Monoclinic Ba2Mg4CoPt from first principles

Ba2Mg4CoPt was derived from BaMg2Pt (Cmcm; itself a constructed crystal) by making a 2 + 2 superlattice of Pt and Co (001) planes (on the ordered crystal's own axes).

We optimised the atoms and lattice with plane-wave PBEsol in our DFT code, keeping the symmetry. We then ran the hybrid HSE06 (our DFT code) on the result. For comparison we relaxed it with the machine-learned potential MACE-MPA-0.

Computing times, on virtual CPUs of a shared AMD EPYC server
Method | k-points | One run
PBEsol (our DFT code) | 8×8×2 | 2.7 min on 4 CPUs
r2SCAN (VASP) | 8×8×2 | not given
HSE06 (our DFT code) | 8×8×2 | 7.1 min on 16 CPUs
MACE-MPA-0 | n/a | under 1 s on 1 CPU
PBEsol+DMFT (w2dynamics) | 8×8×2 | not given
One run is the wall time to compute the 16-atom cell from scratch, at fixed geometry with those k-points, plus any analysis of its bands, orbitals and charges, which differs between methods. DMFT's k-points and times are for primitive cells, which can have fewer atoms, and one run covers its bands and all the iterations of its loop.

HSE06 tends to make a metal's bands too wide and its moments too large, so a GGA is often nearer to measurement. Bulk Ba2Mg4CoPt (2 + 2 superlattice) was computed with parallel spins. At its relaxed geometry under PBEsol, one antiparallel start ends within 15 meV per magnetic atom, so the true order is left open.

The crystal is monoclinic, C2/m (No. 12), with a = 11.332 Å, b = 4.380 Å, c = 16.221 Å, β = 90.0°. Its sites are Mg 4i (0.6747, 0, 0.2156), 4i (0.3263, 0, 0.2781), 4i (0.6770, 0, 0.0317), 4i (0.3295, 0, 0.4689); Ba 4i (0.0456, 0, 0.8767), 4i (0.0512, 0, 0.3733); Co 4i (0.2277, 0, 0.1242); Pt 4i (0.2277, 0, 0.6253).

At 0 K, MACE-MPA-0 finds no imaginary vibration in a supercell of 64 atoms.

Property | Method and value
Formation energy (eV/atom) | PBEsol gives −0.199, MACE-MPA-0 gives −0.230
Spin moment per atom (μB) | PBEsol gives 0.04, HSE06 gives 0.22
Volume per atom (Å³) | PBEsol gives 25.16, MACE-MPA-0 gives 26.88
Bulk modulus (GPa) | MACE-MPA-0 gives 35

It has no band gap in PBEsol. It has none in HSE06 either. OFR2 in the program VASP has no result, as it failed a test of convergence. Dynamical mean-field theory (PBEsol+DMFT in w2dynamics; U = 7.3 eV and J = 0.88 eV on Co d) describes the paramagnet at 600 K. Such results depend on U and J. The paramagnet is a Fermi liquid. It has a mass enhancement of 1.4 and no large unscreened d moment.